Relaxed structures from a DFT study of an adlayer of atomic F on Si/Ti-terminated C54-TiSi2(131) (axes a < b < c)

They can include metastable forms and reference structures, such as a clean host or a free molecule. Learned potentials proposed many of the starting structures, and made any amorphous part.

A slab (FSi48Ti24), relaxed in rev-vdW-DF2 with the first 36 atoms held:
73
Lattice="11.2998 0 0 -0.3276 9.7828 0 0 0 22.5" pbc="T T F"
Ti 2.534 0.134 6.02
Si -0.004 1.211 6
Si 8.731 2.317 6.04
Ti 6.192 3.394 6.02
Si 3.653 4.472 6
Si 1.088 5.578 6.04
Ti 9.849 6.655 6.02
Si 7.311 7.733 6
Si 4.746 8.839 6.04
Si 6.667 0.95 6.576
Si 4.103 2.057 6.615
Ti 1.564 3.134 6.596
Si 10.325 4.211 6.576
Si 7.76 5.317 6.615
Ti 5.221 6.395 6.596
Si 2.682 7.472 6.576
Si 0.117 8.578 6.615
Ti 8.879 9.656 6.596
Si 4.083 0.167 8.302
Si 1.518 1.274 8.342
Ti 10.279 2.351 8.322
Si 7.74 3.428 8.302
Si 5.175 4.535 8.342
Ti 2.636 5.612 8.322
Si 0.098 6.689 8.302
Si 8.832 7.796 8.342
Ti 6.294 8.873 8.322
Si 8.189 1.013 8.918
Ti 5.651 2.09 8.898
Si 3.112 3.168 8.878
Si 0.547 4.274 8.918
Ti 9.308 5.351 8.898
Si 6.769 6.428 8.878
Si 4.204 7.535 8.918
Ti 1.666 8.612 8.898
Si 10.427 9.69 8.878
Si 0.514 2.386 10.627
Si 4.176 5.649 10.628
Si 7.832 8.913 10.633
Si 5.603 0.262 10.684
Ti 3.045 1.329 10.684
Si 9.257 3.528 10.694
Ti 6.707 4.593 10.68
Si 1.614 6.781 10.686
Ti 10.369 7.85 10.666
Ti 9.73 1.045 11.212
Si 7.232 2.151 11.185
Ti 2.099 4.293 11.178
Si 10.892 5.406 11.207
Ti 5.742 7.563 11.184
Si 3.246 8.67 11.18
Si 4.616 3.258 11.274
Si 8.273 6.525 11.292
Si 0.622 9.778 11.288
Ti 7.133 0.292 12.902
Si 4.682 1.282 12.909
Ti 10.796 3.531 12.903
Si 8.338 4.562 12.91
Ti 3.145 6.801 12.887
Si 0.7 7.786 12.893
Si 9.288 8.982 12.947
Si 1.97 2.476 12.961
Si 5.641 5.731 12.969
Ti 2.219 9.781 13.447
Si 11.259 1.033 13.49
Si 8.738 2.129 13.521
Ti 6.209 3.265 13.453
Si 3.619 4.306 13.468
Si 1.159 5.308 13.506
Si 7.198 7.588 13.457
Si 4.759 8.629 13.512
Ti 9.858 6.545 13.655
F 9.871 6.593 15.447

A slab (FSi48Ti24), relaxed in rev-vdW-DF2 with the first 36 atoms held:
73
Lattice="11.2998 0 0 -0.3276 9.7828 0 0 0 22.5" pbc="T T F"
Ti 2.534 0.134 6.02
Si -0.004 1.211 6
Si 8.731 2.317 6.04
Ti 6.192 3.394 6.02
Si 3.653 4.472 6
Si 1.088 5.578 6.04
Ti 9.849 6.655 6.02
Si 7.311 7.733 6
Si 4.746 8.839 6.04
Si 6.667 0.95 6.576
Si 4.103 2.057 6.615
Ti 1.564 3.134 6.596
Si 10.325 4.211 6.576
Si 7.76 5.317 6.615
Ti 5.221 6.395 6.596
Si 2.682 7.472 6.576
Si 0.117 8.578 6.615
Ti 8.879 9.656 6.596
Si 4.083 0.167 8.302
Si 1.518 1.274 8.342
Ti 10.279 2.351 8.322
Si 7.74 3.428 8.302
Si 5.175 4.535 8.342
Ti 2.636 5.612 8.322
Si 0.098 6.689 8.302
Si 8.832 7.796 8.342
Ti 6.294 8.873 8.322
Si 8.189 1.013 8.918
Ti 5.651 2.09 8.898
Si 3.112 3.168 8.878
Si 0.547 4.274 8.918
Ti 9.308 5.351 8.898
Si 6.769 6.428 8.878
Si 4.204 7.535 8.918
Ti 1.666 8.612 8.898
Si 10.427 9.69 8.878
Si 0.517 2.391 10.632
Si 4.172 5.647 10.627
Si 7.833 8.91 10.628
Si 5.599 0.258 10.686
Ti 3.053 1.329 10.668
Si 9.261 3.523 10.684
Ti 6.702 4.591 10.685
Si 1.613 6.789 10.694
Ti 10.364 7.856 10.681
Ti 9.727 1.041 11.183
Si 7.231 2.147 11.178
Ti 2.088 4.306 11.213
Si 10.889 5.412 11.183
Ti 5.757 7.554 11.177
Si 3.251 8.667 11.205
Si 0.959 0.003 11.292
Si 4.606 3.257 11.291
Si 8.273 6.521 11.274
Ti 7.13 0.279 12.887
Si 4.687 1.263 12.893
Ti 10.79 3.554 12.9
Si 8.34 4.545 12.909
Ti 3.151 6.793 12.9
Si 0.694 7.824 12.909
Si 1.977 2.462 12.952
Si 5.623 5.741 12.97
Si 9.298 8.995 12.975
Ti 6.207 3.259 13.446
Si 11.184 1.067 13.456
Si 8.746 2.106 13.513
Si 3.622 4.299 13.494
Si 1.095 5.391 13.523
Ti 9.868 6.527 13.451
Si 7.277 7.564 13.466
Si 4.818 8.565 13.511
Ti 2.543 0.023 13.656
F 2.541 0.074 15.449

A slab (F4Si48Ti24), relaxed in rev-vdW-DF2 with the first 36 atoms held:
76
Lattice="11.2998 0 0 -0.3276 9.7828 0 0 0 22.5" pbc="T T F"
Ti 2.534 0.134 6.02
Si -0.004 1.211 6
Si 8.731 2.317 6.04
Ti 6.192 3.394 6.02
Si 3.653 4.472 6
Si 1.088 5.578 6.04
Ti 9.849 6.655 6.02
Si 7.311 7.733 6
Si 4.746 8.839 6.04
Si 6.667 0.95 6.576
Si 4.103 2.057 6.615
Ti 1.564 3.134 6.596
Si 10.325 4.211 6.576
Si 7.76 5.317 6.615
Ti 5.221 6.395 6.596
Si 2.682 7.472 6.576
Si 0.117 8.578 6.615
Ti 8.879 9.656 6.596
Si 4.083 0.167 8.302
Si 1.518 1.274 8.342
Ti 10.279 2.351 8.322
Si 7.74 3.428 8.302
Si 5.175 4.535 8.342
Ti 2.636 5.612 8.322
Si 0.098 6.689 8.302
Si 8.832 7.796 8.342
Ti 6.294 8.873 8.322
Si 8.189 1.013 8.918
Ti 5.651 2.09 8.898
Si 3.112 3.168 8.878
Si 0.547 4.274 8.918
Ti 9.308 5.351 8.898
Si 6.769 6.428 8.878
Si 4.204 7.535 8.918
Ti 1.666 8.612 8.898
Si 10.427 9.69 8.878
Si 0.516 2.38 10.634
Si 4.175 5.651 10.628
Si 7.839 8.919 10.619
Si 5.575 0.257 10.685
Ti 3.056 1.337 10.663
Si 9.234 3.533 10.704
Ti 6.714 4.602 10.664
Si 1.616 6.768 10.686
Ti 10.372 7.822 10.652
Si 7.178 2.138 11.151
Ti 2.101 4.292 11.164
Si 10.893 5.379 11.219
Ti 5.751 7.566 11.17
Si 3.247 8.659 11.197
Si 0.667 9.725 11.177
Ti 9.711 1.059 11.326
Si 4.606 3.266 11.29
Si 8.266 6.54 11.271
Ti 7.125 0.262 12.881
Si 4.673 1.281 12.879
Ti 10.788 3.495 12.943
Si 8.279 4.605 12.87
Ti 3.139 6.787 12.892
Si 0.69 7.757 12.903
Si 2.023 2.498 12.989
Si 5.634 5.742 12.953
Si 9.243 8.893 12.967
Si 0.12 0.827 13.245
Si 8.576 2.223 13.487
Si 3.556 4.326 13.454
Si 1.138 5.293 13.52
Si 7.156 7.574 13.507
Si 4.786 8.585 13.507
Ti 6.158 3.284 13.673
Ti 9.859 6.502 13.678
Ti 2.225 9.769 13.662
F 9.745 2.656 14.725
F 2.615 0.07 15.442
F 6.116 3.341 15.453
F 9.858 6.518 15.459

A slab (F4Si48Ti24), relaxed in rev-vdW-DF2 with the first 36 atoms held:
76
Lattice="11.2998 0 0 -0.3276 9.7828 0 0 0 22.5" pbc="T T F"
Ti 2.534 0.134 6.02
Si -0.004 1.211 6
Si 8.731 2.317 6.04
Ti 6.192 3.394 6.02
Si 3.653 4.472 6
Si 1.088 5.578 6.04
Ti 9.849 6.655 6.02
Si 7.311 7.733 6
Si 4.746 8.839 6.04
Si 6.667 0.95 6.576
Si 4.103 2.057 6.615
Ti 1.564 3.134 6.596
Si 10.325 4.211 6.576
Si 7.76 5.317 6.615
Ti 5.221 6.395 6.596
Si 2.682 7.472 6.576
Si 0.117 8.578 6.615
Ti 8.879 9.656 6.596
Si 4.083 0.167 8.302
Si 1.518 1.274 8.342
Ti 10.279 2.351 8.322
Si 7.74 3.428 8.302
Si 5.175 4.535 8.342
Ti 2.636 5.612 8.322
Si 0.098 6.689 8.302
Si 8.832 7.796 8.342
Ti 6.294 8.873 8.322
Si 8.189 1.013 8.918
Ti 5.651 2.09 8.898
Si 3.112 3.168 8.878
Si 0.547 4.274 8.918
Ti 9.308 5.351 8.898
Si 6.769 6.428 8.878
Si 4.204 7.535 8.918
Ti 1.666 8.612 8.898
Si 10.427 9.69 8.878
Si 0.514 2.385 10.63
Ti 6.723 4.569 10.628
Si 4.182 5.657 10.618
Si 7.833 8.884 10.633
Si 5.577 0.266 10.7
Ti 3.052 1.341 10.657
Si 9.252 3.511 10.691
Si 1.596 6.779 10.697
Ti 10.365 7.853 10.679
Ti 9.727 1.026 11.172
Si 7.224 2.138 11.203
Ti 2.095 4.301 11.166
Si 10.895 5.388 11.189
Si 8.305 6.458 11.228
Si 3.227 8.662 11.175
Si 0.953 0.003 11.297
Si 4.617 3.271 11.26
Ti 5.753 7.56 11.32
Ti 7.118 0.277 12.875
Si 4.628 1.369 12.923
Ti 10.781 3.523 12.897
Si 8.306 4.571 12.92
Si 5.653 5.605 12.888
Ti 3.147 6.761 12.891
Si 0.697 7.806 12.884
Si 1.97 2.483 12.95
Si 9.266 8.979 12.989
Si 4.578 8.752 13.377
Si 11.171 1.029 13.45
Si 8.781 2.056 13.497
Si 3.532 4.295 13.489
Si 1.137 5.311 13.501
Si 7.331 7.448 13.527
Ti 9.897 6.5 13.639
Ti 2.491 0.041 13.682
Ti 6.216 3.249 13.681
F 6.928 7.652 15.106
F 9.917 6.572 15.417
F 2.428 0.146 15.458
F 6.224 3.284 15.461

A slab (F4Si48Ti24), relaxed in rev-vdW-DF2 with the first 36 atoms held:
76
Lattice="11.2998 0 0 -0.3276 9.7828 0 0 0 22.5" pbc="T T F"
Ti 2.534 0.134 6.02
Si -0.004 1.211 6
Si 8.731 2.317 6.04
Ti 6.192 3.394 6.02
Si 3.653 4.472 6
Si 1.088 5.578 6.04
Ti 9.849 6.655 6.02
Si 7.311 7.733 6
Si 4.746 8.839 6.04
Si 6.667 0.95 6.576
Si 4.103 2.057 6.615
Ti 1.564 3.134 6.596
Si 10.325 4.211 6.576
Si 7.76 5.317 6.615
Ti 5.221 6.395 6.596
Si 2.682 7.472 6.576
Si 0.117 8.578 6.615
Ti 8.879 9.656 6.596
Si 4.083 0.167 8.302
Si 1.518 1.274 8.342
Ti 10.279 2.351 8.322
Si 7.74 3.428 8.302
Si 5.175 4.535 8.342
Ti 2.636 5.612 8.322
Si 0.098 6.689 8.302
Si 8.832 7.796 8.342
Ti 6.294 8.873 8.322
Si 8.189 1.013 8.918
Ti 5.651 2.09 8.898
Si 3.112 3.168 8.878
Si 0.547 4.274 8.918
Ti 9.308 5.351 8.898
Si 6.769 6.428 8.878
Si 4.204 7.535 8.918
Ti 1.666 8.612 8.898
Si 10.427 9.69 8.878
Ti 3.075 1.324 10.637
Si 0.518 2.384 10.632
Si 4.177 5.642 10.627
Si 7.833 8.908 10.636
Si 5.598 0.266 10.693
Si 9.247 3.522 10.699
Ti 6.721 4.592 10.656
Si 1.605 6.79 10.722
Ti 10.37 7.86 10.683
Ti 9.736 1.036 11.158
Si 7.232 2.145 11.184
Ti 2.083 4.288 11.198
Si 10.855 5.398 11.195
Ti 5.745 7.561 11.168
Si 3.255 8.665 11.195
Si 0.974 0.006 11.257
Si 4.618 3.261 11.3
Si 8.269 6.519 11.275
Ti 7.135 0.287 12.893
Si 4.69 1.282 12.882
Si 2.06 2.403 12.874
Ti 10.809 3.518 12.934
Si 8.332 4.549 12.88
Ti 3.18 6.812 12.902
Si 0.661 7.886 12.949
Si 5.662 5.736 12.95
Si 9.267 9.025 12.976
Si 11.207 1.036 13.435
Si 3.586 4.321 13.445
Si 1.129 5.487 13.354
Si 7.215 7.594 13.446
Si 8.788 2.078 13.492
Si 4.808 8.613 13.507
Ti 9.818 6.583 13.61
Ti 2.557 0.018 13.675
Ti 6.201 3.28 13.655
F 0.503 4.445 14.618
F 6.213 3.319 15.436
F 9.86 6.516 15.392
F 2.567 0.11 15.454

A slab (F4Si48Ti24), relaxed in rev-vdW-DF2 with the first 36 atoms held:
76
Lattice="11.2998 0 0 -0.3276 9.7828 0 0 0 22.5" pbc="T T F"
Ti 2.534 0.134 6.02
Si -0.004 1.211 6
Si 8.731 2.317 6.04
Ti 6.192 3.394 6.02
Si 3.653 4.472 6
Si 1.088 5.578 6.04
Ti 9.849 6.655 6.02
Si 7.311 7.733 6
Si 4.746 8.839 6.04
Si 6.667 0.95 6.576
Si 4.103 2.057 6.615
Ti 1.564 3.134 6.596
Si 10.325 4.211 6.576
Si 7.76 5.317 6.615
Ti 5.221 6.395 6.596
Si 2.682 7.472 6.576
Si 0.117 8.578 6.615
Ti 8.879 9.656 6.596
Si 4.083 0.167 8.302
Si 1.518 1.274 8.342
Ti 10.279 2.351 8.322
Si 7.74 3.428 8.302
Si 5.175 4.535 8.342
Ti 2.636 5.612 8.322
Si 0.098 6.689 8.302
Si 8.832 7.796 8.342
Ti 6.294 8.873 8.322
Si 8.189 1.013 8.918
Ti 5.651 2.09 8.898
Si 3.112 3.168 8.878
Si 0.547 4.274 8.918
Ti 9.308 5.351 8.898
Si 6.769 6.428 8.878
Si 4.204 7.535 8.918
Ti 1.666 8.612 8.898
Si 10.427 9.69 8.878
Si 0.513 2.387 10.63
Si 4.181 5.653 10.617
Ti 10.379 7.844 10.648
Si 7.833 8.894 10.636
Si 5.588 0.276 10.705
Ti 3.055 1.345 10.671
Si 9.244 3.517 10.697
Ti 6.715 4.583 10.662
Si 1.581 6.768 10.685
Si 3.206 8.639 11.11
Ti 9.727 1.037 11.165
Si 7.223 2.13 11.224
Ti 2.094 4.302 11.174
Si 10.893 5.385 11.196
Si 8.326 6.466 11.188
Si 0.948 0 11.286
Si 4.617 3.27 11.271
Ti 5.748 7.566 11.296
Ti 10.775 3.519 12.899
Si 8.33 4.531 12.903
Ti 3.118 6.75 12.867
Si 0.681 7.799 12.867
Si 9.338 8.958 12.894
Ti 7.116 0.224 12.952
Si 4.616 1.408 12.973
Si 1.959 2.49 12.96
Si 5.632 5.66 12.962
Si 4.482 8.78 13.245
Si 11.169 1.043 13.44
Si 8.766 2.04 13.512
Si 3.54 4.304 13.498
Si 1.129 5.299 13.525
Si 7.364 7.412 13.451
Ti 2.465 0.041 13.678
Ti 6.216 3.267 13.696
Ti 9.851 6.523 13.651
F 6.862 8.52 14.705
F 9.904 6.603 15.432
F 2.401 0.112 15.457
F 6.265 3.336 15.476

A slab (F6Si48Ti24), relaxed in rev-vdW-DF2 with the first 36 atoms held:
78
Lattice="11.2998 0 0 -0.3276 9.7828 0 0 0 22.5" pbc="T T F"
Ti 2.534 0.134 6.02
Si -0.004 1.211 6
Si 8.731 2.317 6.04
Ti 6.192 3.394 6.02
Si 3.653 4.472 6
Si 1.088 5.578 6.04
Ti 9.849 6.655 6.02
Si 7.311 7.733 6
Si 4.746 8.839 6.04
Si 6.667 0.95 6.576
Si 4.103 2.057 6.615
Ti 1.564 3.134 6.596
Si 10.325 4.211 6.576
Si 7.76 5.317 6.615
Ti 5.221 6.395 6.596
Si 2.682 7.472 6.576
Si 0.117 8.578 6.615
Ti 8.879 9.656 6.596
Si 4.083 0.167 8.302
Si 1.518 1.274 8.342
Ti 10.279 2.351 8.322
Si 7.74 3.428 8.302
Si 5.175 4.535 8.342
Ti 2.636 5.612 8.322
Si 0.098 6.689 8.302
Si 8.832 7.796 8.342
Ti 6.294 8.873 8.322
Si 8.189 1.013 8.918
Ti 5.651 2.09 8.898
Si 3.112 3.168 8.878
Si 0.547 4.274 8.918
Ti 9.308 5.351 8.898
Si 6.769 6.428 8.878
Si 4.204 7.535 8.918
Ti 1.666 8.612 8.898
Si 10.427 9.69 8.878
Si 0.521 2.406 10.623
Si 4.178 5.668 10.623
Si 7.836 8.928 10.623
Si 5.575 0.249 10.675
Ti 3.051 1.322 10.663
Si 9.233 3.51 10.675
Ti 6.709 4.583 10.663
Si 1.59 6.771 10.675
Ti 10.366 7.844 10.663
Si 7.187 2.113 11.18
Si 4.625 3.242 11.163
Si 10.844 5.374 11.18
Si 8.282 6.503 11.164
Si 3.202 8.635 11.18
Si 0.64 9.763 11.164
Ti 9.72 1.066 11.299
Ti 2.078 4.327 11.299
Ti 5.735 7.588 11.299
Ti 7.119 0.233 12.914
Si 4.628 1.298 12.855
Ti 10.776 3.494 12.914
Si 8.285 4.559 12.856
Ti 3.134 6.755 12.914
Si 0.643 7.82 12.857
Si 1.992 2.458 13.033
Si 5.649 5.72 13.034
Si 9.306 8.98 13.034
Si 0.107 0.869 13.255
Si 3.765 4.13 13.255
Si 7.422 7.39 13.255
Si 8.602 2.163 13.514
Si 0.96 5.424 13.513
Si 4.617 8.686 13.514
Ti 6.185 3.242 13.678
Ti 9.842 6.502 13.678
Ti 2.2 9.764 13.678
F 2.108 5.884 14.75
F 5.765 9.145 14.75
F 9.749 2.624 14.75
F 2.557 0.023 15.459
F 6.214 3.282 15.459
F 9.872 6.543 15.459

A slab (F6Si48Ti24), relaxed in rev-vdW-DF2 with the first 36 atoms held:
78
Lattice="11.2998 0 0 -0.3276 9.7828 0 0 0 22.5" pbc="T T F"
Ti 2.534 0.134 6.02
Si -0.004 1.211 6
Si 8.731 2.317 6.04
Ti 6.192 3.394 6.02
Si 3.653 4.472 6
Si 1.088 5.578 6.04
Ti 9.849 6.655 6.02
Si 7.311 7.733 6
Si 4.746 8.839 6.04
Si 6.667 0.95 6.576
Si 4.103 2.057 6.615
Ti 1.564 3.134 6.596
Si 10.325 4.211 6.576
Si 7.76 5.317 6.615
Ti 5.221 6.395 6.596
Si 2.682 7.472 6.576
Si 0.117 8.578 6.615
Ti 8.879 9.656 6.596
Si 4.083 0.167 8.302
Si 1.518 1.274 8.342
Ti 10.279 2.351 8.322
Si 7.74 3.428 8.302
Si 5.175 4.535 8.342
Ti 2.636 5.612 8.322
Si 0.098 6.689 8.302
Si 8.832 7.796 8.342
Ti 6.294 8.873 8.322
Si 8.189 1.013 8.918
Ti 5.651 2.09 8.898
Si 3.112 3.168 8.878
Si 0.547 4.274 8.918
Ti 9.308 5.351 8.898
Si 6.769 6.428 8.878
Si 4.204 7.535 8.918
Ti 1.666 8.612 8.898
Si 10.427 9.69 8.878
Ti 3.067 1.297 10.618
Si 0.52 2.422 10.61
Si 4.17 5.642 10.637
Ti 10.362 7.864 10.646
Si 7.823 8.909 10.625
Si 5.586 0.249 10.681
Si 9.245 3.503 10.678
Ti 6.699 4.566 10.675
Si 1.574 6.774 10.684
Si 0.936 0.034 11.239
Ti 9.743 1.043 11.159
Si 7.234 2.104 11.2
Si 4.626 3.212 11.183
Si 10.834 5.399 11.171
Si 8.286 6.484 11.179
Si 3.191 8.635 11.173
Ti 5.724 7.576 11.329
Ti 2.076 4.332 11.408
Si 0.6 7.886 12.818
Ti 7.124 0.236 12.934
Si 4.573 1.369 12.89
Si 1.955 2.308 12.862
Ti 10.804 3.526 12.896
Si 8.345 4.518 12.89
Ti 3.129 6.786 12.923
Si 5.591 5.627 13.008
Si 9.326 9.024 12.961
Si 7.402 7.347 13.258
Si 11.147 1.06 13.504
Si 8.781 2.045 13.497
Si 3.698 4.079 13.513
Si 0.935 5.528 13.525
Si 4.595 8.745 13.484
Ti 6.265 3.197 13.641
Ti 9.826 6.539 13.682
Ti 2.173 9.762 13.684
F 2.044 6.154 14.727
F 5.762 9.204 14.719
F 3.395 3.998 15.109
F 6.327 3.237 15.418
F 9.854 6.66 15.458
F 2.104 9.768 15.46

A slab (F6Si48Ti24), relaxed in rev-vdW-DF2 with the first 36 atoms held:
78
Lattice="11.2998 0 0 -0.3276 9.7828 0 0 0 22.5" pbc="T T F"
Ti 2.534 0.134 6.02
Si -0.004 1.211 6
Si 8.731 2.317 6.04
Ti 6.192 3.394 6.02
Si 3.653 4.472 6
Si 1.088 5.578 6.04
Ti 9.849 6.655 6.02
Si 7.311 7.733 6
Si 4.746 8.839 6.04
Si 6.667 0.95 6.576
Si 4.103 2.057 6.615
Ti 1.564 3.134 6.596
Si 10.325 4.211 6.576
Si 7.76 5.317 6.615
Ti 5.221 6.395 6.596
Si 2.682 7.472 6.576
Si 0.117 8.578 6.615
Ti 8.879 9.656 6.596
Si 4.083 0.167 8.302
Si 1.518 1.274 8.342
Ti 10.279 2.351 8.322
Si 7.74 3.428 8.302
Si 5.175 4.535 8.342
Ti 2.636 5.612 8.322
Si 0.098 6.689 8.302
Si 8.832 7.796 8.342
Ti 6.294 8.873 8.322
Si 8.189 1.013 8.918
Ti 5.651 2.09 8.898
Si 3.112 3.168 8.878
Si 0.547 4.274 8.918
Ti 9.308 5.351 8.898
Si 6.769 6.428 8.878
Si 4.204 7.535 8.918
Ti 1.666 8.612 8.898
Si 10.427 9.69 8.878
Ti 3.072 1.295 10.609
Si 0.527 2.419 10.62
Si 4.158 5.632 10.641
Ti 10.359 7.831 10.639
Si 7.833 8.921 10.614
Si 5.583 0.236 10.67
Si 9.222 3.522 10.69
Ti 6.694 4.6 10.679
Si 1.595 6.767 10.679
Si 7.181 2.122 11.148
Si 0.641 9.772 11.127
Si 4.617 3.201 11.235
Si 10.833 5.381 11.193
Ti 5.747 7.555 11.181
Si 3.238 8.641 11.208
Ti 9.722 1.069 11.296
Si 8.242 6.547 11.284
Ti 2.075 4.329 11.412
Si 0.589 7.857 12.819
Ti 7.119 0.259 12.878
Si 4.641 1.3 12.909
Si 2.065 2.326 12.886
Ti 10.813 3.492 12.934
Si 8.297 4.594 12.851
Ti 3.113 6.798 12.933
Si 5.634 5.729 12.999
Si 9.227 8.924 12.954
Si 0.09 0.802 13.253
Si 8.627 2.187 13.479
Si 3.725 4.19 13.482
Si 0.911 5.517 13.537
Si 7.148 7.571 13.508
Si 4.779 8.589 13.504
Ti 6.243 3.236 13.649
Ti 9.798 6.532 13.692
Ti 2.219 9.74 13.673
F 9.758 2.651 14.733
F 2.03 6.146 14.732
F 3.473 4.039 15.084
F 6.306 3.296 15.423
F 9.757 6.585 15.47
F 2.255 9.759 15.451

A slab (F6Si48Ti24), relaxed in rev-vdW-DF2 with the first 36 atoms held:
78
Lattice="11.2998 0 0 -0.3276 9.7828 0 0 0 22.5" pbc="T T F"
Ti 2.534 0.134 6.02
Si -0.004 1.211 6
Si 8.731 2.317 6.04
Ti 6.192 3.394 6.02
Si 3.653 4.472 6
Si 1.088 5.578 6.04
Ti 9.849 6.655 6.02
Si 7.311 7.733 6
Si 4.746 8.839 6.04
Si 6.667 0.95 6.576
Si 4.103 2.057 6.615
Ti 1.564 3.134 6.596
Si 10.325 4.211 6.576
Si 7.76 5.317 6.615
Ti 5.221 6.395 6.596
Si 2.682 7.472 6.576
Si 0.117 8.578 6.615
Ti 8.879 9.656 6.596
Si 4.083 0.167 8.302
Si 1.518 1.274 8.342
Ti 10.279 2.351 8.322
Si 7.74 3.428 8.302
Si 5.175 4.535 8.342
Ti 2.636 5.612 8.322
Si 0.098 6.689 8.302
Si 8.832 7.796 8.342
Ti 6.294 8.873 8.322
Si 8.189 1.013 8.918
Ti 5.651 2.09 8.898
Si 3.112 3.168 8.878
Si 0.547 4.274 8.918
Ti 9.308 5.351 8.898
Si 6.769 6.428 8.878
Si 4.204 7.535 8.918
Ti 1.666 8.612 8.898
Si 10.427 9.69 8.878
Ti 3.079 1.319 10.611
Si 0.522 2.406 10.64
Si 4.177 5.638 10.62
Si 7.836 8.92 10.617
Si 5.586 0.243 10.669
Si 9.225 3.522 10.706
Ti 6.71 4.604 10.673
Si 1.607 6.777 10.698
Ti 10.364 7.838 10.679
Si 7.191 2.124 11.128
Si 0.664 9.765 11.131
Si 4.635 3.222 11.225
Si 10.828 5.363 11.185
Ti 5.738 7.562 11.175
Si 3.24 8.669 11.194
Ti 9.725 1.06 11.289
Ti 2.103 4.298 11.297
Si 8.253 6.545 11.269
Ti 7.119 0.273 12.867
Si 4.668 1.313 12.884
Si 2.135 2.366 12.871
Si 8.283 4.607 12.863
Ti 3.156 6.823 12.859
Ti 10.804 3.465 12.987
Si 5.635 5.739 12.98
Si 0.625 7.912 12.967
Si 9.209 8.963 12.99
Si 0.133 0.818 13.249
Si 0.979 5.527 13.28
Si 8.597 2.201 13.457
Si 3.689 4.256 13.505
Si 7.165 7.585 13.489
Si 4.804 8.601 13.497
Ti 6.213 3.259 13.641
Ti 9.797 6.581 13.629
Ti 2.263 9.769 13.685
F 0.533 4.488 14.6
F 9.732 2.601 14.72
F 3.3 4.525 15.078
F 6.162 3.309 15.418
F 9.818 6.511 15.409
F 2.657 0.072 15.462

A slab (F8Si48Ti24), relaxed in rev-vdW-DF2 with the first 36 atoms held:
80
Lattice="11.2998 0 0 -0.3276 9.7828 0 0 0 22.5" pbc="T T F"
Ti 2.534 0.134 6.02
Si -0.004 1.211 6
Si 8.731 2.317 6.04
Ti 6.192 3.394 6.02
Si 3.653 4.472 6
Si 1.088 5.578 6.04
Ti 9.849 6.655 6.02
Si 7.311 7.733 6
Si 4.746 8.839 6.04
Si 6.667 0.95 6.576
Si 4.103 2.057 6.615
Ti 1.564 3.134 6.596
Si 10.325 4.211 6.576
Si 7.76 5.317 6.615
Ti 5.221 6.395 6.596
Si 2.682 7.472 6.576
Si 0.117 8.578 6.615
Ti 8.879 9.656 6.596
Si 4.083 0.167 8.302
Si 1.518 1.274 8.342
Ti 10.279 2.351 8.322
Si 7.74 3.428 8.302
Si 5.175 4.535 8.342
Ti 2.636 5.612 8.322
Si 0.098 6.689 8.302
Si 8.832 7.796 8.342
Ti 6.294 8.873 8.322
Si 8.189 1.013 8.918
Ti 5.651 2.09 8.898
Si 3.112 3.168 8.878
Si 0.547 4.274 8.918
Ti 9.308 5.351 8.898
Si 6.769 6.428 8.878
Si 4.204 7.535 8.918
Ti 1.666 8.612 8.898
Si 10.427 9.69 8.878
Ti 3.075 1.313 10.618
Si 0.505 2.413 10.625
Si 4.184 5.652 10.625
Si 7.84 8.914 10.607
Si 5.602 0.244 10.65
Si 9.215 3.501 10.695
Ti 6.711 4.591 10.66
Si 1.57 6.758 10.687
Ti 10.371 7.828 10.671
Si 3.178 8.612 11.071
Si 0.961 0.003 11.154
Si 7.172 2.121 11.167
Si 4.633 3.232 11.162
Si 10.819 5.333 11.179
Si 8.287 6.501 11.18
Ti 9.705 1.06 11.296
Ti 2.109 4.312 11.318
Ti 5.744 7.576 11.285
Si 2.012 2.355 12.816
Si 8.279 4.606 12.844
Ti 7.136 0.255 12.883
Si 5.671 5.656 12.939
Si 0.582 7.941 12.932
Si 9.253 8.927 12.921
Si 4.554 1.541 12.989
Ti 10.789 3.448 12.999
Ti 3.144 6.842 13.051
Si 4.514 8.941 13.101
Si 0.947 5.545 13.234
Si 0.055 0.854 13.284
Si 8.583 2.193 13.494
Si 3.669 4.153 13.516
Si 7.3 7.472 13.459
Ti 9.782 6.549 13.634
Ti 2.509 0.044 13.693
Ti 6.234 3.288 13.68
F 0.504 4.569 14.587
F 9.686 2.667 14.757
F 6.802 8.45 14.763
F 3.129 6.74 14.863
F 3.294 4.085 15.092
F 9.757 6.476 15.41
F 2.543 0.154 15.463
F 6.272 3.39 15.453
